Relaxed point defects in Zr3Cu4Si2 (P-62m)

Each is one defect in a periodic cell, named by the atoms that it adds and removes. Nearby atoms may have rearranged, and its site needn't be the most stable one. Unless it was free, the lattice is the bulk crystal's, which may come from another functional.

One interstitial He atom (Cu8HeSi4Zr6), relaxed in r2SCAN with the lattice free:
19
Lattice="3.2194 5.5123 0 3.2029 -5.5025 0 0 0 -8.0148" pbc="T T T"
Cu 4.819 0.023 -6.258
Cu 3.964 -4.156 -6.092
Si 3.159 -1.853 -6.109
Si 3.187 1.809 -6.074
Cu 3.934 4.14 -6.085
Zr 1.865 -3.189 -4.082
He 4.322 -0.527 -4.082
Cu 0.012 0.016 -4.082
Zr 2.484 -0.014 -4.082
Zr 1.887 3.155 -4.082
Cu 3.964 -4.156 -2.071
Si 3.158 -1.853 -2.055
Si 3.187 1.809 -2.09
Cu 3.934 4.14 -2.079
Cu 4.819 0.023 -1.906
Zr 5.069 -2.273 -0.074
Cu 0.024 -0.014 -0.074
Zr 2.601 -0.008 -0.074
Zr 5.071 2.27 -0.074
